Relaxed structures: amorphous Si61Y39 oxynitride with 17% N

A learned potential made each cell by melting and quenching, and DFT then relaxed it at 0 K.

A cell of the glass, with its volume free (N11O52Si23Y15), relaxed in r2SCAN+rVV10:
101
Lattice="11.0569 0 0 0 11.0569 0 0 0 11.0569" pbc="T T T"
N 6.726 7.781 0.009
O 5.919 5.232 0.314
Si 7.31 6.267 0.368
O 3.459 8.784 0.548
Y 1.953 3.128 0.711
Si 7.21 1.974 1.007
N 8.955 2.038 1.061
O 3.982 3.733 1.111
O 1.047 7.684 1.106
O 9.358 8.71 1.057
Y 4.409 10.903 1.135
O 2.664 1.097 1.204
Y 1.013 10.851 1.311
N 6.569 0.534 1.624
Si 5.387 4.286 1.619
O 8.149 6.018 1.734
Si 2.478 8.127 1.674
O 6.648 3.27 1.932
O 0.936 4.723 2.049
Y 10.326 6.547 1.99
O 3.183 6.723 2.159
Si 9.74 1.468 2.498
Si 9.304 9.503 2.472
N 10.214 10.918 2.507
O 0.077 2.4 2.697
O 2.225 9.354 2.716
N 5.413 5.343 2.923
O 5.225 9.854 3.037
Si 6.593 10.733 3.066
Si 0.168 3.963 3.248
O 7.85 9.703 3.183
Si 4.036 6.086 3.407
O 9.857 4.792 3.526
O 9.92 8.296 3.519
O 8.909 1.791 3.836
Y 7.561 5.156 3.76
O 3.84 0.745 4.171
O 4.296 7.509 4.318
Y 3.449 9.719 4.514
N 6.607 0.67 4.557
O 0.928 4.096 4.687
Si 7.733 1.938 4.92
N 3.369 5.333 4.871
O 7.359 3.47 5.001
O 8.482 6.671 5.13
Si 9.458 7.948 5.097
Si 5.016 0.939 5.219
Si 2.231 4.289 5.678
Si 4.058 6.654 5.719
O 10.851 7.453 5.833
O 9.112 9.356 5.861
O 5.06 2.285 6.078
O 2.754 2.843 6.127
O 2.14 10.158 6.164
O 4.953 10.669 6.311
O 8.233 1.446 6.47
Y 10.417 5.286 6.457
O 5.48 6.788 6.466
O 2.898 7.353 6.572
Y 7.247 10.323 6.742
Y 0.276 9.438 6.798
O 10.288 3.067 6.881
N 1.532 4.877 7.127
Si 3.98 2.571 7.332
Si 8.883 2.57 7.543
O 7.946 3.819 7.835
O 7.114 8.429 7.916
Si 5.802 7.487 7.952
O 2.919 1.543 8.119
O 3.974 4.134 8.053
Y 3.354 10.493 8.074
Si 2.97 7.619 8.187
O 0.338 0.112 8.268
Y 0.811 2.332 8.327
O 5.331 2.105 8.385
O 1.756 8.695 8.362
Si 2.492 4.852 8.541
O 10.193 5.819 8.534
N 4.44 8.393 8.513
O 7.012 11.017 8.819
O 9.365 1.772 8.876
O 5.787 6.198 8.914
O 10.037 9.047 8.969
Y 6.275 4.08 9.146
N 2.647 6.375 9.287
Si 5.965 1.062 9.492
O 1.894 3.797 9.64
Si 10.745 10.433 9.574
Si 9.658 5.138 9.904
O 4.731 0.107 10.015
Y 0.557 7.589 9.984
Y 7.979 9.308 10.138
O 10.047 3.612 10.2
O 8.065 5.395 10.201
O 9.558 0.054 10.467
Si 9.764 1.91 10.549
N 6.692 2.21 10.487
O 0.875 9.839 10.501
O 0.365 1.645 10.731
Y 4.655 7.137 10.663
O 10.407 6.083 10.987

A cell of the glass, with its volume free (N10O52Si23Y14), relaxed in r2SCAN+rVV10:
99
Lattice="10.8001 0 0 0 10.8001 0 0 0 10.8001" pbc="T T T"
N 10.452 5.131 0.142
N 10.228 1.428 0.158
O 5.722 4.342 0.154
O 5.232 9.436 0.349
O 7.07 6.626 0.537
O 8.358 3.751 0.639
O 5.982 1.738 0.781
Y 8.944 8.436 0.813
Si 1.229 8.7 0.822
O 7.696 10.473 0.769
N 4.42 6.495 1.033
Si 5.843 5.678 1.091
Si 2.799 6.127 1.165
Si 9.542 4.593 1.406
Si 0.021 0.57 1.526
N 0.008 9.635 1.548
Y 8.163 1.744 1.58
N 1.966 7.482 1.699
O 2.438 4.766 2.006
O 1.429 1.164 2.124
O 3.827 2.5 2.326
O 8.925 5.824 2.354
Y 4.096 8.351 2.429
O 3.362 10.365 2.438
O 10.014 3.471 2.565
O 6.322 5.174 2.597
O 9.714 0.814 2.747
Y 5.17 0.86 2.73
O 8.376 8.717 2.808
Si 2.955 3.622 3.012
Si 2.289 0.411 3.3
Si 7.706 5.63 3.393
O 5.851 9.318 3.488
O 7.019 1.7 3.558
O 3.999 6.559 3.826
O 1.603 3.089 3.902
Si 7.231 8.638 3.94
Si 0.061 3.612 3.969
Y 9.986 9.817 4.029
O 0.122 5.205 4.086
O 7.114 6.977 4.172
O 1.223 10.535 4.304
O 3.793 4.042 4.369
O 3.397 0.97 4.497
O 7.701 4.525 4.556
O 10.712 7.88 4.557
O 2.981 8.653 4.758
Y 5.445 5.289 4.919
Si 0.271 6.455 5.082
Si 3.188 7.122 5.115
O 7.964 9.338 5.208
O 10.176 2.87 5.299
Y 7.758 2.405 5.426
O 1.822 6.35 5.649
Y 3.223 2.633 5.935
O 9.529 0.54 6.087
Y 2.514 10.219 6.155
O 5.5 3.402 6.332
O 10.033 6.014 6.279
O 1.365 1.437 6.435
N 4.266 6.731 6.391
Si 10.581 1.725 6.566
O 6.721 0.879 6.889
O 4.417 9.484 7.04
Si 5.012 8.015 7.21
O 6.642 8.019 7.254
Y 8.047 9.844 7.275
O 7.813 3.803 7.416
Si 6.241 3.779 7.768
Si 9.979 6.554 7.767
O 10.036 8.212 7.794
N 3.956 1.131 7.916
O 2.8 3.588 8.001
O 1.805 9.033 8.034
Si 5.67 1.13 8.114
N 10.197 2.177 8.176
O 5.55 5.149 8.296
Y 3.328 5.731 8.317
O 0.559 5.965 8.496
O 8.754 6.019 8.655
O 4.582 7.642 8.812
Si 0.391 8.926 8.821
Si 3.009 2.206 8.902
N 6.106 2.567 8.984
O 10.493 10.388 8.967
O 6.083 10.685 9.133
Y 6.753 6.827 9.206
O 1.705 1.354 9.336
Y 9.117 3.776 9.306
Si 0.058 1.18 9.423
Y 3.743 9.737 9.362
O 7.636 8.83 9.722
Si 0.617 6.2 10.162
O 3.776 2.633 10.276
N 0.274 7.908 10.255
O 2.24 5.863 10.354
Si 6.628 9.917 10.507
Si 5.377 2.82 10.554
O 2.214 9.616 10.732

A cell of the glass, with its volume free (N11O52Si23Y15), relaxed in r2SCAN+rVV10:
101
Lattice="11.1126 0 0 0 11.1126 0 0 0 11.1126" pbc="T T T"
Si 8.812 7.94 0.139
Si 6.244 6.24 0.325
O 8.016 9.345 0.288
Y 2.127 4.032 0.614
Y 7.946 3.113 0.8
N 10.426 7.924 0.831
O 1.71 6.411 0.914
Y 2.015 10.568 0.883
N 7.847 6.761 0.988
O 4.24 3.726 1.138
Y 4.776 1.328 1.201
Y 5.8 9.345 1.336
O 2.313 1.706 1.372
O 5.188 6.316 1.556
N 10.913 10.681 1.579
O 3.899 10.398 1.843
O 9.232 1.808 2.025
Si 11.02 9.082 2.028
Si 2.137 7.251 2.231
O 6.274 2.594 2.331
N 1.587 8.735 2.256
O 7.913 4.508 2.467
O 6.201 11.098 2.519
Si 10.317 0.75 2.622
Si 8.106 6.076 2.555
N 1.659 3.781 2.816
Si 1.933 2.111 2.905
Y 5.471 4.575 2.967
O 2.732 6.311 3.333
O 0.523 1.432 3.389
O 9.407 6.517 3.443
O 6.814 6.433 3.552
O 10.503 8.868 3.566
Y 7.495 1.218 3.697
O 5.309 8.617 3.673
O 9.466 0.187 3.919
O 3.097 1.476 3.877
O 7.956 8.654 3.867
Si 2.126 4.878 3.951
Si 9.386 7.936 4.232
Y 4.588 10.667 4.24
Si 6.574 7.884 4.291
O 3.58 4.296 4.491
O 0.886 5.409 4.88
N 6.416 0.057 5.273
O 1.433 10.285 5.451
O 9.923 3.718 5.632
Y 10.392 10.401 5.62
N 5.779 4.927 5.815
O 9.689 8.122 5.8
O 6.746 7.553 5.881
Y 2.089 1.633 5.979
Si 4.272 4.258 6.037
O 8.186 1.772 6.14
Si 0.115 4.608 6.084
O 3.173 8.212 6.154
O 10.813 1.296 6.384
Si 9.639 2.386 6.544
Si 2.486 9.678 6.519
O 3.655 10.827 6.485
Si 7.257 0.407 6.646
O 3.961 2.818 6.63
O 1.243 3.595 6.645
O 3.252 5.437 6.692
Si 6.302 6.153 6.809
O 8.517 10.463 7.132
Si 3.503 6.979 7.237
O 10.847 5.508 7.379
Y 8.322 8.221 7.547
O 7.708 6.04 7.658
N 5.117 6.952 7.816
O 1.666 9.571 7.946
O 6.434 0.694 8.024
O 2.197 1.394 8.049
O 9.532 2.93 8.116
Y 1.862 4.872 8.493
N 2.38 7.031 8.465
O 6.645 9.031 8.625
Y 4.294 0.533 8.722
Y 9.397 5.342 9.007
Si 5.317 8.178 9.04
Si 2.412 8.578 9.065
N 3.976 9.202 9.247
Si 1.448 1.547 9.445
O 10.949 1.197 9.574
Si 9.732 2.291 9.639
O 9.01 7.527 9.656
Y 7.462 10.798 9.772
O 1.404 3.108 9.902
O 3.569 4.681 9.999
O 0.256 5.975 10.051
O 2.449 0.532 10.228
O 8.421 1.564 10.218
O 4.941 2.342 10.211
O 1.426 8.561 10.428
O 9.719 3.683 10.505
O 5.785 7.53 10.508
Si 4.856 3.915 10.652
N 6.384 4.684 10.775
O 5.666 10.96 10.841
Si 0.584 7.231 10.99

A cell of the glass, with its volume free (N11O52Si23Y15), relaxed in r2SCAN+rVV10:
101
Lattice="10.9014 0 0 0 10.9014 0 0 0 10.9014" pbc="T T T"
O 7.232 9.047 0.02
O 8.433 2.372 0.32
O 6.867 5.558 0.33
O 3.82 1.961 0.679
Si 0.843 4.065 0.659
Si 5.429 5.973 0.842
Si 10.037 7.716 1.131
O 0.707 7.279 1.151
Si 4.624 8.918 1.319
N 1.317 10.3 1.288
Si 10.498 10.544 1.347
N 1.182 2.579 1.498
O 4.951 4.665 1.727
O 8.981 6.629 1.672
N 5.342 7.413 1.7
Y 5.592 1.139 1.767
Si 2.738 2.006 1.878
Si 8.753 2.029 1.899
N 9.697 9.189 1.924
O 5.677 9.993 1.94
O 9.995 1 2.048
N 0.535 4.864 2.181
Y 7.385 8.559 2.313
O 3.376 8.958 2.419
Si 1.148 6.448 2.508
O 7.556 1.207 2.65
Si 2.269 10.14 2.731
O 8.885 3.319 2.848
N 3.075 0.714 2.935
O 2.68 6.373 2.85
N 2.973 3.342 3.07
Si 1.218 3.529 3.075
Si 4.528 3.985 3.113
Y 9.249 5.431 3.55
O 5.409 2.659 3.582
O 0.171 6.924 3.712
Y 4.242 7.344 3.923
O 8.248 7.412 4.144
O 1.518 9.613 4.111
O 5.999 8.634 4.162
O 4.791 5.07 4.319
Y 7.594 2.308 4.631
N 0.673 3.235 4.614
Y 10.229 8.692 4.674
Y 3.402 1.769 4.993
O 7.542 4.5 4.971
O 8.303 9.637 5.046
Si 7.187 8.326 5.256
O 9.565 1.534 5.631
O 10.153 5.323 5.654
Si 0.199 2.094 5.782
O 1.488 1.05 5.884
Si 4.2 4.917 5.892
N 3.331 6.331 5.941
O 6.568 6.873 5.938
O 4.148 10.735 5.908
O 3.151 3.702 6.042
O 6.655 0.869 6.104
Si 6.939 5.335 6.233
Y 2.013 9.903 6.405
Y 1.178 4.771 6.493
O 9.333 7.641 6.59
O 6.505 9.229 6.657
O 10.744 9.912 6.716
Si 5.599 10.64 6.679
N 5.546 4.62 6.905
Si 9.505 6.083 6.911
O 1.396 7.724 6.853
Y 8.634 10.738 6.96
O 0.286 2.847 7.296
Si 2.85 7.133 7.309
O 8.134 5.303 7.368
O 3.724 8.391 7.736
O 4.815 2.116 7.755
Si 5.456 3.521 8.248
O 10.48 5.922 8.194
Y 10.733 8.28 8.35
O 5.314 10.55 8.299
O 2.583 5.976 8.496
O 8.811 9.45 8.72
O 8.604 1.398 8.837
N 6.903 3.479 9.129
O 7.395 7.253 9.096
Y 5.424 8.516 9.087
O 4.136 3.946 9.226
Y 10.66 2.011 9.363
O 1.451 9.258 9.415
Y 4.169 1.081 9.532
O 1.859 0.916 9.69
Si 3.293 5.206 9.774
Y 8.289 5.244 9.769
Si 8.214 8.459 9.83
Si 7.465 2.054 9.851
O 10.565 3.924 10.447
O 4.375 6.233 10.438
O 9.643 7.766 10.397
Si 1.296 10.462 10.446
O 6.236 1.195 10.498
O 10.53 10.883 10.577
O 4.223 9.419 10.732
O 2.148 4.698 10.782

A cell of the glass, with its volume free (N10O50Si22Y14), relaxed in r2SCAN+rVV10:
96
Lattice="10.7194 0 0 0 10.7194 0 0 0 10.7194" pbc="T T T"
O 9.954 6.516 0.006
Si 2.489 7.329 0.045
O 5.734 10.056 0.341
O 7.871 4.963 0.488
Y 5.019 3.938 0.645
Si 0.381 5.571 0.735
O 3.604 8.247 0.84
Y 0.055 8.754 0.892
Y 8.085 2.806 0.968
O 5.329 6.173 1.21
N 1.495 6.683 1.28
Y 3.919 10.396 1.561
O 4.339 1.81 1.702
O 10.358 4.653 1.853
O 1.699 10.166 1.949
O 8.49 7.894 2.029
O 3.41 4.08 2.275
O 6.394 3.814 2.35
Y 7.08 6.03 2.504
Y 3.46 6.226 2.556
O 10.338 0.793 2.733
O 2.04 1.866 2.937
O 8.019 1.881 2.913
Si 3.515 2.568 2.9
Si 1.175 0.502 3.085
O 10.537 8.531 3.442
Si 8.875 8.566 3.431
Si 10.098 4.775 3.472
O 2.304 7.796 3.638
Si 9.015 0.878 3.696
O 8.507 4.753 3.733
O 8.396 10.088 3.657
O 4.262 10.443 3.816
O 0.172 6.057 4.036
O 5.355 6.147 4.018
O 0.071 3.474 4.121
Si 0.831 7.499 4.283
Y 6.834 3.09 4.388
N 4.218 2.428 4.486
O 8.297 7.647 4.623
O 1.294 10.686 4.63
O 2.973 5.36 4.754
Si 4.775 0.861 4.915
O 6.371 0.96 4.985
Y 2.929 9.256 5.139
N 9.229 1.496 5.266
Si 4.343 6.056 5.282
Si 10.205 2.871 5.53
O 1.087 7.878 5.839
Y 2.745 3.598 6.097
N 4.124 7.495 6.118
Si 8.314 8.17 6.217
O 0.846 2.331 6.288
O 4.242 0.159 6.404
O 4.79 4.868 6.39
O 9.293 9.468 6.394
N 9.69 4.086 6.553
O 7.233 5.102 6.612
N 6.787 8.718 6.596
Y 0.275 0.126 6.719
Y 7.569 0.321 6.792
O 9.061 6.9 6.947
Si 8.778 5.317 7.127
O 6.768 2.432 7.238
Si 5.379 8.068 7.171
O 2.209 9.802 7.334
Si 5.913 5.218 7.525
N 1.951 4.815 7.841
Y 2.255 7.331 7.763
O 4.204 2.481 7.888
Si 3.7 10.231 7.935
O 5.751 6.7 8.097
O 9.464 0.971 8.212
N 4.417 8.801 8.377
Si 5.831 2.636 8.503
Y 10.715 3.35 8.47
O 6.471 0.018 8.604
O 1.567 1.817 8.592
O 5.779 4.292 8.832
O 8.868 5.125 8.791
Si 3.07 2.017 9.015
O 3.61 0.484 9.29
Si 2.445 4.787 9.434
O 1.518 8.178 9.776
Si 9.513 0.819 9.851
N 3.329 6.143 9.885
O 3.183 3.337 10.019
O 7.563 7.3 9.98
Si 6.496 0.451 10.13
N 6.079 2.145 10.135
Si 8.479 6.03 10.142
Y 5.479 7.775 10.246
O 9.807 2.365 10.336
O 0.985 4.586 10.293
O 10.445 10.338 10.304
O 8.073 0.568 10.675

A cell of the glass, with its volume free (N11O52Si23Y15), relaxed in r2SCAN+rVV10:
101
Lattice="10.8827 0 0 0 10.8827 0 0 0 10.8827" pbc="T T T"
O 0.136 2.632 0.385
O 7.981 8.425 0.424
Y 8.65 2.529 0.471
Y 6.044 9.644 0.498
Y 8.677 6.305 0.626
O 4.341 0.497 0.704
O 1.087 4.915 0.866
Si 1.118 6.589 0.97
O 5.274 4.611 1.09
Si 3.369 8.383 1.17
Y 0.435 10.286 1.334
N 2.687 6.885 1.412
O 9.306 0.726 1.72
O 7.827 4.307 1.665
N 10.665 7.276 1.719
Si 3.164 0.314 1.83
O 1.764 1.162 1.817
O 4.887 8.278 1.895
N 2.533 9.645 1.925
Si 6.363 4.075 2.232
O 6.943 10.164 2.462
O 6.019 2.504 2.576
Y 1.237 3.244 2.614
O 3.49 3.33 2.55
Si 8.467 10.648 2.746
Y 3.9 5.71 2.816
O 9.593 9.417 2.805
O 10.245 4.376 2.973
O 4.015 0.762 3.245
Si 10.205 7.922 3.19
Si 4.534 2.357 3.293
O 5.934 4.95 3.499
O 2.062 5.14 3.848
N 8.915 6.915 3.87
Y 5.201 9.242 3.867
Si 9.604 5.289 4.11
O 0.655 8.359 4.063
O 8.439 0.417 4.23
O 4.544 7.174 4.488
O 1.49 2.212 4.684
O 4.575 2.657 4.876
O 8.552 4.368 4.977
O 3.196 9.621 5.025
O 10.756 5.732 5.183
Si 1.769 8.751 5.239
N 7.118 8.914 5.154
Si 1.472 5.666 5.257
Si 7.929 7.426 5.308
Si 7.679 10.518 5.45
Y 6.049 4.443 5.613
N 6.131 0.374 5.822
Y 3.348 0.982 5.818
N 2.225 7.128 5.774
O 6.937 6.335 5.909
Si 3.927 6.858 5.977
Si 0.957 2.844 6.067
O 0.951 9.773 6.19
O 10.251 2.819 6.345
O 1.614 4.36 6.31
O 4.182 5.301 6.403
Si 8.853 3.666 6.456
O 9.107 7.526 6.536
N 7.4 2.916 6.727
O 8.716 10.482 6.69
Si 6.359 1.659 6.938
O 1.785 1.996 7.208
O 4.544 7.788 7.158
O 4.846 2.143 7.439
Y 5.651 9.593 7.401
O 9.123 4.904 7.497
Y 10.257 9.247 7.478
Si 9.477 6.438 7.798
O 0.232 6.724 7.76
Y 3.037 4.061 8.167
O 6.811 0.739 8.311
O 3.713 10.54 8.387
O 1.721 8.653 8.511
O 2.758 6.204 8.692
Si 1.428 7.063 8.812
O 0.925 3.987 9.161
Y 4.856 6.985 9.236
N 8.973 7.197 9.176
N 6.418 8.734 9.214
Si 8.12 0.479 9.327
O 4.81 4.684 9.313
O 8.875 9.885 9.272
O 9.335 1.533 9.36
Y 1.056 1.708 9.366
Si 2.734 9.653 9.396
O 3.038 2.411 9.669
Si 8.011 8.447 9.66
Y 4.969 1.629 9.756
O 1.505 10.54 10.127
O 6.644 3.128 10.312
O 0.797 6.985 10.288
Si 5.949 4.574 10.443
O 6.688 6.001 10.374
N 3.725 8.712 10.404
O 9.559 4.576 10.54
Si 0.212 4.138 10.589
O 7.241 0.576 10.701
